Relaxed structures: Pt(111) on Zr-ended SrZrO3(101) (orthorhombic perovskite structure)

The metal film is strained to fit the substrate, and the learned potential PET-MAD placed it. DFT then relaxed the substrate's upper half and the film's two nearest planes, with the rest of the film rigid.

The strained film alone (84 Pt atoms), relaxed in r2SCAN+rVV10:
84
Lattice="0 8.1875 0 -16.4056 0 0 0 0 26.7838" pbc="T T F"
Pt -2.98 0.719 14.216
Pt -14.809 0.808 14.187
Pt -10.183 0.919 14.232
Pt -0.709 2.122 14.168
Pt -12.498 2.227 14.199
Pt -14.809 3.537 14.194
Pt -2.992 3.451 14.217
Pt -10.184 3.647 14.231
Pt -0.707 4.851 14.168
Pt -12.496 4.957 14.196
Pt -2.984 6.179 14.219
Pt -14.806 6.268 14.19
Pt -10.184 6.377 14.229
Pt -0.702 7.581 14.166
Pt -12.496 7.689 14.193
Pt -7.864 2.338 14.259
Pt -5.566 3.741 14.347
Pt -7.866 5.065 14.252
Pt -5.561 6.468 14.348
Pt -7.864 7.797 14.257
Pt -5.554 1.013 14.366
Pt -1.628 0.358 16.57
Pt -13.4 0.623 16.568
Pt -8.767 0.865 16.595
Pt -3.998 1.454 16.576
Pt -15.712 1.869 16.557
Pt -11.089 2.1 16.581
Pt -6.413 2.417 16.637
Pt -1.63 3.088 16.571
Pt -13.399 3.353 16.567
Pt -8.766 3.595 16.591
Pt -4 4.184 16.584
Pt -15.712 4.598 16.562
Pt -11.089 4.829 16.579
Pt -6.418 5.143 16.632
Pt -1.629 5.817 16.572
Pt -13.398 6.082 16.567
Pt -8.768 6.323 16.591
Pt -4.002 6.913 16.577
Pt -15.71 7.327 16.562
Pt -11.09 7.558 16.579
Pt -6.417 7.873 16.63
Pt -0.248 0.151 18.906
Pt -11.966 0.54 18.906
Pt -7.279 0.93 18.906
Pt -2.591 1.32 18.906
Pt -14.31 1.71 18.906
Pt -9.623 2.1 18.906
Pt -4.935 2.49 18.906
Pt -0.248 2.88 18.906
Pt -11.966 3.27 18.906
Pt -7.279 3.659 18.906
Pt -2.591 4.049 18.906
Pt -14.31 4.439 18.906
Pt -9.623 4.829 18.906
Pt -4.935 5.219 18.906
Pt -0.248 5.609 18.906
Pt -11.966 5.999 18.906
Pt -7.279 6.389 18.906
Pt -2.591 6.779 18.906
Pt -14.31 7.168 18.906
Pt -9.623 7.558 18.906
Pt -4.935 7.948 18.906
Pt -15.091 0.281 21.173
Pt -10.404 0.67 21.173
Pt -5.716 1.06 21.173
Pt -1.029 1.45 21.173
Pt -12.747 1.84 21.173
Pt -8.06 2.23 21.173
Pt -3.373 2.62 21.173
Pt -15.091 3.01 21.173
Pt -10.404 3.4 21.173
Pt -5.716 3.789 21.173
Pt -1.029 4.179 21.173
Pt -12.747 4.569 21.173
Pt -8.06 4.959 21.173
Pt -3.373 5.349 21.173
Pt -15.091 5.739 21.173
Pt -10.404 6.129 21.173
Pt -5.716 6.519 21.173
Pt -1.029 6.909 21.173
Pt -12.747 7.298 21.173
Pt -8.06 7.688 21.173
Pt -3.373 8.078 21.173

The substrate's slab alone (48 O, 16 Sr and 16 Zr atoms), relaxed in r2SCAN+rVV10:
80
Lattice="0 8.1875 0 -16.4056 0 0 0 0 26.7838" pbc="T T F"
O -12.02 0.35 5.501
O -3.817 0.35 5.501
O -12.02 3.743 5.501
O -3.817 3.743 5.501
O -8.404 4.5 5.5
O -0.202 4.5 5.5
Sr -14.701 6.141 5.531
Sr -10.205 6.142 5.512
Sr -6.499 6.141 5.531
Sr -2.002 6.142 5.512
O -8.404 7.784 5.501
O -0.201 7.784 5.501
Sr -13.973 2.047 5.718
Sr -10.179 2.047 5.717
Sr -5.771 2.047 5.718
Sr -1.976 2.047 5.717
O -16.103 2.047 7.051
O -7.9 2.047 7.051
O -14.292 4.44 7.231
O -6.089 4.44 7.231
O -14.291 7.843 7.231
O -6.089 7.843 7.231
O -11.822 6.141 7.321
O -3.619 6.141 7.321
Zr -16.35 0.014 7.489
Zr -8.147 0.014 7.489
Zr -16.35 4.08 7.487
Zr -12.229 4.1 7.489
Zr -8.147 4.08 7.487
Zr -4.026 4.1 7.489
Zr -12.229 8.182 7.489
Zr -4.026 8.182 7.489
O -10.184 0.325 7.832
O -1.981 0.325 7.832
O -12.62 2.047 7.765
O -4.417 2.047 7.765
O -10.184 3.769 7.832
O -1.981 3.769 7.832
O -8.363 6.141 7.92
O -0.16 6.141 7.92
Sr -14.419 6.14 9.538
Sr -6.216 6.14 9.538
O -16 0.318 9.567
O -7.797 0.318 9.567
O -16.001 3.776 9.566
O -7.798 3.776 9.566
O -12.506 4.422 9.605
O -4.303 4.422 9.605
Sr -10.253 6.14 9.644
Sr -2.05 6.14 9.644
O -12.507 7.859 9.605
O -4.304 7.859 9.605
Sr -10.131 2.046 9.819
Sr -1.929 2.046 9.819
Sr -14.162 2.047 9.867
Sr -5.959 2.047 9.867
O -10.164 4.172 11.272
O -1.962 4.172 11.272
O -16.259 6.14 11.287
O -8.057 6.14 11.287
O -10.164 8.108 11.27
O -1.962 8.108 11.27
O -12.12 2.046 11.385
O -3.918 2.046 11.385
Zr -16.289 0.026 11.507
Zr -8.086 0.026 11.507
Zr -16.289 4.066 11.507
Zr -8.086 4.066 11.507
Zr -12.243 4.166 11.554
Zr -4.04 4.166 11.554
Zr -12.243 8.115 11.554
Zr -4.04 8.115 11.554
O -14.268 0.108 11.787
O -6.065 0.108 11.787
O -8.3 2.046 11.789
O -0.097 2.046 11.789
O -14.268 3.984 11.787
O -6.065 3.984 11.787
O -12.179 6.14 12.005
O -3.976 6.14 12.005

The strained film alone (84 Pt atoms), relaxed in r2SCAN+rVV10:
84
Lattice="0 8.1875 0 -16.4056 0 0 0 0 26.7838" pbc="T T F"
Pt -12.284 0.157 13.965
Pt -7.597 0.547 13.965
Pt -2.909 0.937 13.965
Pt -14.628 1.327 13.965
Pt -9.941 1.716 13.965
Pt -5.253 2.106 13.965
Pt -0.566 2.496 13.965
Pt -12.284 2.886 13.965
Pt -7.597 3.276 13.965
Pt -2.91 3.666 13.965
Pt -14.628 4.056 13.965
Pt -9.941 4.445 13.965
Pt -5.253 4.835 13.965
Pt -0.566 5.225 13.965
Pt -12.284 5.615 13.965
Pt -7.597 6.005 13.965
Pt -2.91 6.395 13.965
Pt -14.628 6.785 13.965
Pt -9.941 7.175 13.965
Pt -5.253 7.564 13.965
Pt -0.566 7.954 13.965
Pt -6.281 0.249 16.33
Pt -1.593 0.639 16.33
Pt -13.312 1.029 16.33
Pt -8.624 1.419 16.33
Pt -3.937 1.809 16.33
Pt -15.655 2.199 16.33
Pt -10.968 2.588 16.33
Pt -6.281 2.978 16.33
Pt -1.594 3.368 16.33
Pt -13.312 3.758 16.33
Pt -8.625 4.148 16.33
Pt -3.937 4.538 16.33
Pt -15.655 4.928 16.33
Pt -10.968 5.318 16.33
Pt -6.281 5.707 16.33
Pt -1.594 6.097 16.33
Pt -13.312 6.487 16.33
Pt -8.624 6.877 16.33
Pt -3.937 7.267 16.33
Pt -15.656 7.657 16.33
Pt -10.968 8.047 16.33
Pt -0.271 0.336 18.672
Pt -11.989 0.725 18.672
Pt -7.302 1.115 18.672
Pt -2.615 1.505 18.672
Pt -14.333 1.895 18.672
Pt -9.646 2.285 18.672
Pt -4.958 2.675 18.672
Pt -0.271 3.065 18.672
Pt -11.989 3.454 18.672
Pt -7.302 3.844 18.672
Pt -2.615 4.234 18.672
Pt -14.333 4.624 18.672
Pt -9.646 5.014 18.672
Pt -4.958 5.404 18.672
Pt -0.271 5.794 18.672
Pt -11.989 6.184 18.672
Pt -7.302 6.573 18.672
Pt -2.615 6.963 18.672
Pt -14.333 7.353 18.672
Pt -9.646 7.743 18.672
Pt -4.958 8.133 18.672
Pt -3.396 0.076 20.938
Pt -15.114 0.465 20.938
Pt -10.427 0.855 20.938
Pt -5.74 1.245 20.938
Pt -1.052 1.635 20.938
Pt -12.771 2.025 20.938
Pt -8.083 2.415 20.938
Pt -3.396 2.805 20.938
Pt -15.114 3.194 20.938
Pt -10.427 3.584 20.938
Pt -5.74 3.974 20.938
Pt -1.052 4.364 20.938
Pt -12.771 4.754 20.938
Pt -8.083 5.144 20.938
Pt -3.396 5.534 20.938
Pt -15.114 5.924 20.938
Pt -10.427 6.314 20.938
Pt -5.74 6.704 20.938
Pt -1.052 7.093 20.938
Pt -12.771 7.483 20.938
Pt -8.083 7.873 20.938
